Relaxed point defects in TiC2O6 (R-3)

Each is one defect in a periodic cell, named by the atoms that it adds and removes. Nearby atoms may have rearranged, and its site needn't be the most stable one. Unless it was free, the lattice is the bulk crystal's, which may come from another functional.

One interstitial H atom (C16HO48Ti8, charge +1), loosely relaxed in r2SCAN+rVV10:
73
Lattice="-4.7402 -8.2103 0 -9.4805 0 0 -4.7402 -2.7368 -10.225" pbc="T T T"
C -16.506 -9.547 -8.854
O -8.316 -9.358 -8.868
O -15.732 -8.538 -8.859
C -11.791 -9.506 -8.761
O -13.057 -9.299 -8.782
O -10.982 -8.506 -8.751
O -13.755 -6.617 -8.799
C -14.205 -5.415 -8.781
O -5.984 -5.195 -8.762
O -13.382 -4.422 -8.782
O -8.645 -4.43 -8.756
O -11.32 -2.531 -8.829
O -6.606 -2.5 -8.751
O -9.026 -6.623 -8.7
C -9.463 -5.409 -8.738
O -10.732 -5.217 -8.738
Ti -9.343 -8.252 -7.762
Ti -14.194 -8.161 -7.715
Ti -11.861 -4.013 -7.703
Ti -7.074 -4.033 -7.641
O -14.656 -9.7 -6.618
O -9.896 -9.662 -6.568
O -12.578 -7.78 -6.599
O -7.907 -7.789 -6.575
O -15.3 -7.022 -6.6
C -7.08 -6.796 -6.57
O -10.286 -3.693 -6.557
O -12.924 -2.864 -6.57
C -9.472 -2.697 -6.572
C -11.9 -6.734 -6.479
O -12.331 -5.553 -6.521
O -7.534 -5.598 -6.531
O -5.527 -3.652 -6.524
O -8.205 -2.905 -6.541
C -4.716 -2.663 -6.55
O -10.561 -6.935 -6.319
H -10.124 -6.144 -5.942
C -14.247 -8.283 -3.689
C -9.494 -8.295 -3.663
O -10.765 -8.096 -3.679
O -6.032 -8.065 -3.693
O -13.423 -7.296 -3.705
O -8.689 -7.292 -3.697
O -11.427 -5.395 -3.724
O -6.682 -5.381 -3.674
C -11.882 -4.187 -3.675
C -7.131 -4.174 -3.66
O -8.399 -3.97 -3.696
O -3.668 -3.985 -3.653
O -11.069 -3.193 -3.681
O -9.068 -1.281 -3.699
O -6.319 -3.181 -3.64
O -4.297 -1.285 -3.646
Ti -11.874 -6.934 -2.575
Ti -7.126 -6.911 -2.563
Ti -9.511 -2.812 -2.575
Ti -4.763 -2.815 -2.526
O -10.319 -6.543 -1.463
O -12.968 -5.766 -1.455
C -9.506 -5.549 -1.463
O -9.958 -4.346 -1.451
O -12.328 -8.448 -1.444
O -7.574 -8.44 -1.435
O -5.571 -6.55 -1.439
O -8.239 -5.757 -1.449
C -4.756 -5.557 -1.445
O -5.2 -4.352 -1.405
O -7.959 -2.435 -1.444
O -3.209 -2.428 -1.406
O -10.606 -1.651 -1.445
O -5.875 -1.656 -1.411
C -7.142 -1.447 -1.442
C -2.392 -1.437 -1.437

One interstitial H atom (C16HO48Ti8, charge -1), loosely relaxed in r2SCAN+rVV10:
73
Lattice="-4.7402 -8.2103 0 -9.4805 0 0 -4.7402 -2.7368 -10.225" pbc="T T T"
O -13.106 -9.398 -8.854
O -11.023 -8.612 -8.877
O -13.795 -6.678 -8.869
O -9.006 -6.652 -8.857
O -10.727 -5.237 -8.878
O -13.432 -4.476 -8.853
C -16.587 -9.574 -8.783
C -11.835 -9.596 -8.838
O -8.372 -9.35 -8.799
O -15.756 -8.594 -8.796
C -14.236 -5.48 -8.835
C -9.47 -5.451 -8.84
O -6.028 -5.269 -8.822
O -8.653 -4.453 -8.823
O -11.42 -2.579 -8.796
O -6.648 -2.597 -8.825
Ti -14.152 -8.21 -7.668
Ti -9.512 -8.149 -7.675
Ti -11.888 -4.163 -7.679
Ti -7.11 -4.108 -7.687
O -14.703 -9.779 -6.59
O -9.963 -9.732 -6.564
O -12.709 -7.843 -6.644
O -7.878 -7.848 -6.59
O -10.553 -7.088 -6.644
O -15.295 -7.028 -6.555
C -7.084 -6.848 -6.587
O -12.278 -5.598 -6.648
O -7.552 -5.641 -6.577
O -10.292 -3.766 -6.567
O -5.552 -3.727 -6.581
O -8.219 -2.954 -6.577
O -12.966 -2.906 -6.584
C -9.498 -2.76 -6.589
C -4.748 -2.713 -6.588
C -11.849 -6.844 -6.221
H -11.851 -6.84 -5.131
O -6.002 -7.992 -3.666
O -8.683 -7.213 -3.658
O -6.668 -5.309 -3.681
C -7.111 -4.103 -3.682
O -8.377 -3.892 -3.683
O -3.632 -3.912 -3.662
O -11.035 -3.121 -3.663
O -6.296 -3.113 -3.681
O -9.025 -1.191 -3.664
O -4.302 -1.202 -3.666
C -14.215 -8.196 -3.636
C -9.494 -8.21 -3.635
O -10.757 -8.007 -3.576
O -13.407 -7.206 -3.575
O -11.394 -5.316 -3.576
C -11.844 -4.116 -3.634
Ti -7.121 -6.835 -2.569
Ti -9.471 -2.731 -2.571
Ti -4.745 -2.748 -2.57
Ti -11.852 -6.843 -2.426
O -7.563 -8.376 -1.46
O -3.182 -2.365 -1.463
O -10.586 -1.574 -1.458
C -2.372 -1.37 -1.46
O -12.298 -8.396 -1.375
O -10.277 -6.456 -1.373
O -5.57 -6.468 -1.444
O -12.978 -5.678 -1.371
O -8.202 -5.666 -1.439
C -9.467 -5.458 -1.416
C -4.767 -5.472 -1.419
O -9.923 -4.261 -1.441
O -5.211 -4.269 -1.447
O -7.919 -2.382 -1.449
O -5.841 -1.59 -1.442
C -7.106 -1.392 -1.421

One interstitial H atom (C16HO48Ti8, atomic moments summing to 0.9 μB), loosely relaxed in r2SCAN+rVV10:
73
Lattice="-4.7402 -8.2103 0 -9.4805 0 0 -4.7402 -2.7368 -10.225" pbc="T T T"
O -8.322 -9.366 -8.859
C -16.515 -9.531 -8.846
C -11.798 -9.512 -8.773
O -13.063 -9.313 -8.782
O -15.757 -8.509 -8.845
O -10.996 -8.506 -8.775
O -13.739 -6.604 -8.795
C -14.205 -5.409 -8.782
C -9.467 -5.401 -8.761
O -10.736 -5.213 -8.759
O -5.99 -5.207 -8.771
O -13.398 -4.409 -8.788
O -8.653 -4.414 -8.777
O -11.31 -2.511 -8.83
O -6.602 -2.502 -8.767
O -9.024 -6.609 -8.73
Ti -9.361 -8.24 -7.765
Ti -14.203 -8.157 -7.708
Ti -11.853 -3.992 -7.707
Ti -7.086 -4.038 -7.661
O -14.653 -9.707 -6.593
O -9.923 -9.67 -6.568
O -12.553 -7.784 -6.569
O -7.904 -7.782 -6.572
O -15.306 -6.994 -6.578
C -7.087 -6.783 -6.563
O -12.939 -2.857 -6.561
C -9.461 -2.698 -6.562
C -4.731 -2.666 -6.551
C -11.892 -6.73 -6.475
O -12.321 -5.552 -6.512
O -7.552 -5.585 -6.528
O -10.27 -3.701 -6.549
O -5.532 -3.663 -6.53
O -8.194 -2.902 -6.537
O -10.538 -6.917 -6.334
H -10.103 -6.103 -6.001
C -14.243 -8.29 -3.675
C -9.495 -8.299 -3.656
O -10.765 -8.098 -3.666
O -6.028 -8.075 -3.68
O -13.422 -7.302 -3.684
O -8.69 -7.297 -3.685
O -11.422 -5.4 -3.701
O -6.68 -5.385 -3.663
C -11.876 -4.193 -3.662
C -7.129 -4.179 -3.654
O -8.398 -3.976 -3.678
O -11.063 -3.199 -3.662
O -9.061 -1.287 -3.676
O -3.661 -3.99 -3.645
O -6.318 -3.186 -3.635
O -4.299 -1.288 -3.64
Ti -11.874 -6.939 -2.561
Ti -7.122 -6.919 -2.564
Ti -9.504 -2.818 -2.563
Ti -4.762 -2.822 -2.529
O -7.576 -8.449 -1.45
O -10.317 -6.551 -1.462
O -5.571 -6.555 -1.451
O -12.971 -5.769 -1.46
O -8.238 -5.764 -1.459
C -9.505 -5.556 -1.462
C -4.759 -5.562 -1.451
O -9.955 -4.353 -1.454
O -10.604 -1.653 -1.453
O -12.327 -8.46 -1.45
O -5.204 -4.358 -1.422
O -7.952 -2.447 -1.448
O -3.205 -2.437 -1.426
O -5.871 -1.661 -1.427
C -7.138 -1.457 -1.447
C -2.391 -1.445 -1.447
